Relaxed crystal structures

CaZnGe (P-6m2), relaxed in r2SCAN:
{"group": "P-6m2", "cell": {"a": 4.23, "c": 12.675}, "sites": [["Ca", "1a", 0, 0, 0], ["Ca", "2g", 0, 0, 0.3349], ["Zn", "1d", "1/3", "2/3", 0.5], ["Zn", "2i", "2/3", "1/3", 0.1662], ["Ge", "1f", "2/3", "1/3", 0.5], ["Ge", "2h", "1/3", "2/3", 0.1719]]}

HfZn2 (Fd-3m), relaxed in PBEsol:
{"group": "Fd-3m", "origin": 2, "cell": {"a": 7.233}, "sites": [["Hf", "8a", 0.125, 0.125, 0.125], ["Zn", "16d", 0.5, 0.5, 0.5]]}

Li6NiZn2Si3 (Imm2), relaxed in r2SCAN:
{"group": "Imm2", "cell": {"a": 4.138, "b": 12.455, "c": 5.908}, "sites": [["Ni", "2a", 0, 0, 0], ["Zn", "4d", 0, 0.3346, 0.0014], ["Si", "4d", 0, 0.1562, 0.2368], ["Si", "2b", 0, 0.5, 0.2796], ["Li", "2a", 0, 0, 0.5122], ["Li", "4d", 0, 0.3271, 0.4962], ["Li", "4d", 0, 0.162, 0.7598], ["Li", "2b", 0, 0.5, 0.7377]]}

Li6NiZn2Ge3 (Imm2), relaxed in r2SCAN:
{"group": "Imm2", "cell": {"a": 4.21, "b": 12.686, "c": 6.02}, "sites": [["Ni", "2a", 0, 0, 0], ["Zn", "4d", 0, 0.3346, 0.003], ["Ge", "4d", 0, 0.1579, 0.2402], ["Ge", "2b", 0, 0.5, 0.2772], ["Li", "2a", 0, 0, 0.5107], ["Li", "4d", 0, 0.3283, 0.4992], ["Li", "4d", 0, 0.1614, 0.7619], ["Li", "2b", 0, 0.5, 0.7368]]}

Li6NiZn2Si3 (I-4m2), relaxed in r2SCAN:
{"group": "I-4m2", "cell": {"a": 4.142, "c": 17.773}, "sites": [["Ni", "2a", 0, 0, 0], ["Zn", "4e", 0, 0, 0.3356], ["Si", "4f", 0, 0.5, 0.0734], ["Si", "2d", 0, 0.5, 0.75], ["Li", "2b", 0, 0, 0.5], ["Li", "4e", 0, 0, 0.1606], ["Li", "2c", 0, 0.5, 0.25], ["Li", "4f", 0, 0.5, 0.9218]]}

Li6NiZn2Si3 (Imm2), relaxed in PBEsol:
{"group": "Imm2", "cell": {"a": 4.114, "b": 12.383, "c": 5.878}, "sites": [["Ni", "2a", 0, 0, 0], ["Zn", "4d", 0, 0.3348, 0.0029], ["Si", "4d", 0, 0.1558, 0.2374], ["Si", "2b", 0, 0.5, 0.2813], ["Li", "2a", 0, 0, 0.5142], ["Li", "4d", 0, 0.327, 0.4965], ["Li", "4d", 0, 0.1627, 0.7598], ["Li", "2b", 0, 0.5, 0.7401]]}

Li6NiZn2Si3 (Cc), relaxed in r2SCAN:
{"group": "Cc", "cell": {"a": 7.203, "b": 12.484, "c": 7.182, "beta": 109.31}, "sites": [["Ni", "4a", 0, 0.0812, 0], ["Zn", "4a", 0.0013, 0.4158, 0.0026], ["Zn", "4a", -0.0002, 0.7514, 0.0005], ["Si", "4a", 0.3544, 0.0834, 0.1175], ["Si", "4a", 0.3891, 0.4274, 0.142], ["Si", "4a", 0.3818, 0.7384, 0.1188], ["Li", "4a", 0.7441, 0.0848, 0.2634], ["Li", "4a", 0.7558, 0.4123, 0.2437], ["Li", "4a", 0.752, 0.7544, 0.2474], ["Li", "4a", 0.1209, 0.0797, 0.367], ["Li", "4a", 0.1366, 0.4171, 0.3858], ["Li", "4a", 0.1202, 0.7569, 0.3783]]}

Li6NiZn2Si3 (Imm2), relaxed in r2SCAN:
{"group": "Imm2", "cell": {"a": 4.129, "b": 12.545, "c": 6.048}, "sites": [["Ni", "2a", 0, 0, 0.5], ["Zn", "4d", 0, 0.3284, -0.0052], ["Si", "4d", 0, 0.1597, 0.262], ["Si", "2b", 0, 0.5, 0.2134], ["Li", "2a", 0, 0, -0.0099], ["Li", "4d", 0, 0.3325, 0.4952], ["Li", "4d", 0, 0.1629, 0.741], ["Li", "2b", 0, 0.5, 0.7514]]}
